Relaxed surfaces of SnZnO3 (R-3)

Miller indices refer to the conventional cell with roughly a = 5.3 Å, c = 14.1 Å. A slab's termination, or an adsorbate's site, needn't be the most stable one. Unless it was free, the lattice is the bulk crystal's, which may come from another functional.

A (0001) slab (18 O, 6 Sn and 6 Zn atoms), relaxed in r2SCAN:
30
Lattice="5.2994 0 0 -2.6497 4.5894 0 0 0 27.4535" pbc="T T F"
Zn 0 0 7.714
O 3.425 0.062 7.891
O 0.991 1.593 7.891
O 3.534 2.935 7.891
Sn 0 3.06 8.864
Sn 2.65 1.53 9.14
O -0.861 1.664 10.171
O 1.639 3.012 10.171
O -0.778 4.503 10.171
Zn 0 0 10.965
Zn 0 3.06 11.841
O 3.702 0.024 12.588
O 0.82 1.371 12.588
O 3.427 3.194 12.588
Sn 2.65 1.53 13.469
Sn 0 0 13.985
O 1.83 0.159 14.865
O 4.247 1.505 14.865
O 1.872 2.925 14.865
Zn 0 3.06 15.613
Zn 2.65 1.53 16.489
O 0.778 1.616 17.282
O -1.639 3.108 17.282
O 0.861 4.455 17.282
Sn 0 0 18.314
Sn 0 3.06 18.589
O -0.775 1.468 19.562
O 1.766 3.184 19.562
O -0.991 4.527 19.562
Zn 2.65 1.53 19.74
